Relaxed structures: amorphous Fe75B10P10Co5

A learned potential made each cell by melting and quenching, and DFT then relaxed it at 0 K.

A cell of the glass, with its volume free (B9Co5Fe73P10), relaxed in r2SCAN:
97
Lattice="10.2912 0 0 0 10.2912 0 0 0 10.2912" pbc="T T T"
Fe 0.903 0.415 0.067
Fe 7.402 2.803 0.17
P 10.056 6.703 0.369
Fe 7.814 9.107 0.427
Fe 2.869 3.773 0.725
Fe 5.48 0.078 1.097
Co 3.257 6.042 1.071
P 3.797 8.31 1.129
B 1.307 2.343 1.172
Fe 5.418 4.901 1.194
Fe 8.043 5.138 1.215
Fe 5.905 7.375 1.185
Fe 0.716 4.673 1.338
Fe 10.11 8.955 1.287
Fe 9.518 2.685 1.364
Fe 7.898 0.876 1.619
B 6.167 1.972 1.574
Fe 2.98 1.222 1.911
Fe 8.361 7.397 1.99
Fe 1.431 6.968 2.221
Co 2.068 9.309 2.157
Fe 4.613 2.939 2.362
Fe 0.343 0.927 2.695
Fe 7.293 3.365 2.665
Fe 6.509 8.955 2.946
Fe 1.771 2.973 3.091
P 8.819 9.622 3.06
Fe 6.279 6.105 3.192
Fe 4.043 7.367 3.218
Fe 3.48 4.916 3.261
Fe 9.717 3.729 3.458
P 8.49 5.593 3.473
Fe 4.177 9.8 3.496
Fe 5.931 1.258 3.592
P 1.164 5.147 3.633
Fe 8.48 1.643 3.941
Fe 2.094 0.568 4.321
P 1.856 8.579 4.262
Co 3.659 2.322 4.422
Fe 8.623 7.737 4.425
Fe 5.98 3.703 4.563
B 5.607 9.956 5.026
Fe 2.267 6.511 5.141
Fe 6.199 7.966 5.111
Fe 7.607 9.985 5.088
Fe 4.872 6.165 5.216
Fe 9.933 10.059 5.245
Fe 0.244 2.219 5.274
Fe 9.902 5.474 5.427
Fe 7.308 5.819 5.401
P 4.005 4.265 5.478
Co 8.225 3.524 5.577
Fe 1.851 4.058 5.603
Fe 3.849 8.457 5.67
B 8.666 1.498 6.032
Fe 0.296 7.719 5.978
Fe 4.06 0.508 6.069
Fe 6.46 1.621 6.139
P 2.161 1.881 6.301
Fe 1.673 9.746 6.518
Fe 6.025 4.384 6.913
Fe 8.248 7.797 6.856
B 1.306 5.652 6.965
Fe 4.258 2.73 7.053
Fe 6.057 9.432 7.073
Fe 3.448 5.693 7.208
Fe 0.06 4.01 7.423
Fe 8.252 5.325 7.446
Fe 8.426 10.287 7.392
Fe 5.883 6.87 7.522
Fe 0.205 1.165 7.568
Fe 1.913 7.558 7.719
Fe 8.386 2.672 7.902
Fe 3.661 9.062 7.981
Co 10.093 6.583 8.153
Fe 2.567 1.097 8.323
Fe 2.375 3.515 8.283
Fe 4.902 0.746 8.416
P 6.091 2.714 8.479
B 7.5 8.84 8.563
B 1.637 9.571 8.651
Fe 9.853 8.95 8.828
Fe 7.032 0.603 9.249
Fe 4.432 4.705 9.171
Fe 6.866 4.759 9.24
Fe 3.84 7.056 9.348
Fe 1.685 5.527 9.36
Fe 7.854 6.978 9.52
Fe 5.643 8.675 9.485
P 9.17 1.134 9.636
Fe 0.594 2.811 9.574
Fe 9.354 4.636 9.582
B 5.786 6.426 9.636
Fe 1.69 8.052 10.145
B 2.493 1.896 10.198
Fe 3.249 10.079 10.177
Fe 4.648 2.194 10.281

A cell of the glass, with its volume free (B11Co5Fe76P10), relaxed in r2SCAN:
102
Lattice="10.4332 0 0 0 10.4332 0 0 0 10.4332" pbc="T T T"
Fe 9.543 4.943 0.482
Fe 2.573 9.778 0.478
Fe 8.274 2.56 0.705
Fe 2.953 4.034 0.681
Fe 5.625 4.049 0.746
Fe 2.011 7.308 0.727
Fe 0.071 9.271 0.82
P 4.883 10.132 1.11
P 8.512 6.849 1.206
Fe 0.507 3.131 1.296
Fe 7.222 0.228 1.408
Fe 6.08 6.903 1.463
Fe 3.852 1.812 1.742
P 1.305 5.34 1.679
Fe 7.605 4.752 1.801
Fe 3.922 5.859 1.885
Fe 1.314 0.876 2.125
Fe 0.046 7.201 2.214
B 1.698 8.798 2.167
B 9.161 3.382 2.341
B 4.382 3.792 2.324
Fe 3.857 8.423 2.255
Fe 9.275 1.286 2.41
Fe 8.409 8.779 2.418
Fe 6.387 2.453 2.602
Fe 2.446 4.072 3.207
Fe 9.969 5.034 3.233
Fe 0.059 9.482 3.243
Fe 5.16 0.274 3.418
Fe 5.73 5.017 3.385
Fe 7.806 6.465 3.401
Fe 2.179 6.944 3.428
Fe 6.147 8.562 3.353
B 4.748 6.909 3.471
Fe 2.623 9.878 3.724
Fe 7.734 0.238 3.917
P 2.577 1.743 3.914
Fe 0.377 2.774 3.942
Fe 7.942 3.558 4.067
B 10.025 0.732 4.192
Fe 4.549 2.837 4.153
Fe 10.063 7.389 4.756
P 7.911 8.179 4.778
Fe 4.15 8.378 4.835
Fe 3.731 5.595 4.937
Fe 0.908 5.173 5.148
P 0.992 9.187 5.174
B 9.605 3.898 5.302
Fe 6.459 1.819 5.354
Fe 9.093 1.892 5.417
Fe 4.05 0.682 5.529
Fe 8.373 5.561 5.531
Fe 6.013 6.867 5.466
Fe 2.672 3.265 5.731
Fe 5.919 4.209 5.697
Fe 9.158 9.846 5.68
Fe 6.487 9.624 5.76
Fe 1.146 1.003 5.889
Fe 2.001 7.33 5.852
B 4.69 2.536 6.346
B 4.731 9.159 6.646
B 7.734 0.937 6.725
Fe 2.657 9.485 6.652
Co 0.47 3.21 6.766
Fe 8.202 3.322 7.01
P 0.129 6.7 7
Fe 8.343 7.476 7.022
Fe 2.019 5.427 7.223
Fe 4.107 6.985 7.222
Fe 0.178 8.901 7.264
Fe 5.612 0.551 7.511
Co 4.149 4.356 7.491
Fe 6.774 5.502 7.509
Fe 9.742 0.993 7.618
Fe 3.154 1.66 7.663
Fe 7.883 9.663 7.915
Fe 5.958 2.954 8.011
Fe 6.111 8.056 7.962
Fe 9.41 5.178 8.126
B 1.037 1.857 8.293
Fe 3.916 9.32 8.534
Fe 2.022 3.627 8.63
Fe 1.919 7.837 8.65
Fe 1.532 10.376 8.74
Fe 7.82 1.457 8.955
P 9.734 9.663 9.147
Fe 9.965 3.119 9.193
P 3.118 5.926 9.232
P 4.199 3.039 9.543
Fe 7.568 4.027 9.451
Fe 5.364 5.742 9.489
Fe 10.063 7.264 9.475
Fe 7.708 6.409 9.589
Co 4.059 0.801 9.683
Co 6.096 9.829 9.711
Co 1.078 5.355 9.821
B 6.195 7.755 9.971
Fe 2.062 1.901 10.265
Fe 4.22 7.764 10.255
Fe 10.187 1.089 10.366
Fe 6.023 1.804 10.402
Fe 8.026 8.745 10.375

A cell of the glass, with its volume free (B9Co5Fe73P10), relaxed in r2SCAN:
97
Lattice="10.2863 0 0 0 10.2863 0 0 0 10.2863" pbc="T T T"
Fe 6.146 1.574 0.004
Fe 7.46 5.756 0.129
Co 5.071 6.291 0.28
Fe 9.279 4.273 0.448
P 0.617 2.764 0.624
Fe 8.864 1.682 0.926
Fe 6.794 8.324 0.852
Fe 3.874 0.527 1.129
Co 0.413 7.609 1.157
Fe 4.37 8.373 1.203
Fe 1.206 5.109 1.273
Fe 1.986 9.299 1.473
P 8.649 7.064 1.648
Co 8.848 9.489 1.563
Fe 7.297 3.098 1.823
B 6.051 4.793 1.786
Fe 6.219 0.223 1.968
Fe 4.84 2.834 1.97
Fe 2.473 2.902 1.953
Fe 3.83 5.125 2.035
Fe 0.608 0.997 2.215
Fe 5.911 6.621 2.598
Fe 2.343 7.072 2.569
Fe 9.947 3.391 2.833
B 5.851 8.656 2.768
Fe 8.004 5.181 2.875
Fe 8.361 0.875 3.16
Fe 10.233 6.21 3.151
Fe 0.059 8.862 3.305
Fe 7.77 8.098 3.486
Fe 3.923 8.691 3.599
Fe 3.953 1.154 3.705
P 6.196 1.829 3.661
Fe 1.83 4.793 3.676
Fe 5.789 4.217 3.844
Fe 2.006 10.165 3.854
P 1.635 2.344 3.965
Fe 4.181 6.157 4.235
Fe 7.96 3.133 4.383
B 5.799 7.788 4.366
Fe 5.794 9.917 4.521
Fe 3.528 3.467 4.581
Fe 10.1 1.315 4.777
Fe 1.923 7.527 4.947
P 8.853 9.595 4.937
B 0.742 5.74 5.08
Fe 6.796 6.051 5.139
Fe 9.439 7.268 5.21
Fe 9.099 4.894 5.428
Fe 7.409 1.06 5.576
Fe 0.751 9.498 5.841
Fe 2.333 1.472 5.973
Fe 4.964 1.902 5.974
Fe 7.274 8.339 5.99
Fe 3.405 9.668 5.965
Fe 0.934 3.677 6.095
P 4.873 4.578 6.064
Fe 2.723 5.547 6.09
Fe 4.655 7.598 6.153
Fe 8.949 2.599 6.628
Fe 7.028 4.063 6.684
B 0.402 1.353 6.811
Fe 0.42 6.039 7.006
Fe 5.711 9.85 6.959
Fe 9.013 0.142 7.122
Fe 3.07 3.446 7.35
Fe 8.133 6.467 7.462
Fe 2.385 7.735 7.572
Fe 9.877 8.217 7.579
Fe 6.888 1.366 7.909
B 1.619 2.03 7.907
B 4.181 8.867 7.903
Fe 1.372 10.222 8.007
Fe 3.916 0.886 8.106
Fe 5.307 3.231 8.131
Fe 9.147 4.437 8.09
Fe 4.461 5.646 8.226
P 7.563 8.971 8.191
P 2.18 5.499 8.357
Fe 6.096 7.305 8.379
B 6.607 5.059 8.616
Fe 9.813 1.852 8.797
Fe 0.988 3.775 8.907
Fe 7.644 3.165 9.319
B 4.272 7.737 9.292
Fe 0.046 6.113 9.428
P 0.978 8.292 9.416
Fe 5.517 9.634 9.493
Fe 2.988 9.338 9.564
Co 7.94 0.15 9.783
Fe 8.822 7.931 9.786
Co 2.067 1.517 9.871
P 4.085 2.326 9.978
Fe 3.151 4.288 10.103
Fe 5.603 4.063 10.273
Fe 2.643 6.822 10.267
Fe 0.17 10.209 10.262

A cell of the glass, with its volume free (B11Co5Fe77P10), relaxed in r2SCAN:
103
Lattice="10.4574 0 0 0 10.4574 0 0 0 10.4574" pbc="T T T"
Fe 0.32 3.067 0.007
B 8.98 1.789 0.117
Fe 6.967 8.016 0.103
Fe 3.879 5.149 0.214
Fe 2.093 1.264 0.264
Fe 9.664 7.47 0.582
Fe 8.039 5.772 0.935
Fe 8.531 10.279 0.893
Fe 4.109 7.739 0.955
Fe 6.937 1.765 1.09
P 5.816 6.206 1.098
Fe 1.679 7.18 1.086
Co 0.641 9.7 1.142
P 3.65 10.041 1.108
B 0.028 1.228 1.187
Fe 10.286 4.98 1.504
Fe 3.521 2.904 1.576
P 2.018 4.646 1.588
Fe 5.999 9.787 1.608
Fe 6.098 4.042 1.752
Fe 8.991 2.643 2.044
Co 1.119 2.668 2.269
Fe 7.723 7.691 2.353
P 9.635 8.886 2.405
Fe 2.096 0.429 2.57
Fe 4.991 1.407 2.649
Fe 3.958 5.426 2.646
B 3.158 7.386 2.815
Fe 10.178 0.457 3.142
Fe 9.876 6.708 3.094
Fe 5.426 7.236 3.147
Fe 8.039 5.033 3.175
B 4.758 3.501 3.26
Fe 1.441 8.521 3.306
Fe 4.047 9.322 3.291
Fe 7.731 0.511 3.432
Fe 6.797 2.827 3.806
Fe 1.679 5.982 3.769
P 6.633 8.992 3.799
Fe 2.673 3.686 3.949
Fe 10.353 4.166 3.864
P 9.016 2.22 4.345
Fe 3.192 1.243 4.399
Fe 5.745 5.122 4.461
B 1.378 10.313 4.529
Fe 0.95 2.012 4.552
Fe 9.334 8.635 4.552
Fe 5.622 0.366 4.788
Fe 3.489 7.183 4.819
Fe 7.555 6.926 4.975
Fe 4.87 2.793 5.173
Fe 8.227 4.369 5.408
Fe 10.013 6.113 5.468
Fe 5.519 8.178 5.525
Fe 9.75 0.245 5.622
Fe 3.352 9.479 5.622
Fe 1.05 8.445 5.724
Co 1.114 4.282 5.888
Fe 3.59 5.016 5.853
Fe 7.516 9.569 5.854
B 6.387 3.722 6.029
Fe 7.385 1.777 6.148
P 4.163 1.055 6.448
Fe 9.838 2.675 6.403
Fe 1.643 0.594 6.508
Fe 2.839 2.844 6.598
B 8.334 5.908 6.835
Fe 6.13 5.692 6.941
Fe 9.165 7.902 6.946
Fe 1.801 6.386 7.003
Fe 4.283 7.35 7.243
Fe 5.816 0.094 7.564
B 10.344 0.955 7.554
P 2.488 8.705 7.634
Fe 5.275 2.877 7.694
Fe 7.724 3.989 7.692
B 1.991 4.413 7.74
Fe 8.388 0.178 7.805
Fe 6.731 8.241 7.837
Fe 10.103 4.893 7.866
Fe 0.36 9.447 7.876
Fe 1.11 2.569 8.216
Fe 3.958 5.011 8.241
Fe 3.125 0.648 8.414
Co 9.185 2.32 8.583
Fe 8.171 6.313 8.92
Fe 0.38 7.11 8.893
Fe 6.965 1.976 9.097
Co 5.438 6.747 9.284
Fe 2.929 7.027 9.277
Fe 8.799 8.827 9.252
Fe 3.05 3.031 9.353
Fe 4.705 9.049 9.4
Fe 6.323 4.654 9.526
Fe 10.423 0.546 9.62
Fe 1.54 5.065 9.676
P 6.791 10.122 9.658
B 0.282 8.895 9.897
Fe 2.284 9.275 9.851
B 9.829 5.535 10.013
Fe 4.811 0.914 10.158
Fe 8.479 3.833 10.202
P 5.113 3.048 10.346
